Relaxed crystal structures

AgAlTeSe (I212121), relaxed in HSEsol:
{"group": "I2_12_12_1", "cell": {"a": 6.053, "b": 6.22, "c": 11.394}, "sites": [["Ag", "4c", 0, 0.25, 0.1131], ["Al", "4c", 0, 0.25, 0.6158], ["Te", "4a", 0.7321, 0, 0.25], ["Se", "4b", 0.25, 0.9615, 0]]}

CsYHgTe3 (Cmcm), relaxed in HSEsol:
{"group": "Cmcm", "cell": {"a": 4.446, "b": 16.858, "c": 11.653}, "sites": [["Cs", "4c", 0, 0.7514, 0.25], ["Y", "4a", 0, 0, 0], ["Hg", "4c", 0, 0.459, 0.25], ["Te", "4c", 0, 0.0657, 0.25], ["Te", "8f", 0, 0.3769, 0.0448]]}

CsHgScTe3 (Cmcm), relaxed in HSEsol:
{"group": "Cmcm", "cell": {"a": 4.324, "b": 16.813, "c": 11.358}, "sites": [["Cs", "4c", 0, 0.7536, 0.25], ["Sc", "4a", 0, 0, 0], ["Hg", "4c", 0, 0.4559, 0.25], ["Te", "4c", 0, 0.064, 0.25], ["Te", "8f", 0, 0.3823, 0.0349]]}
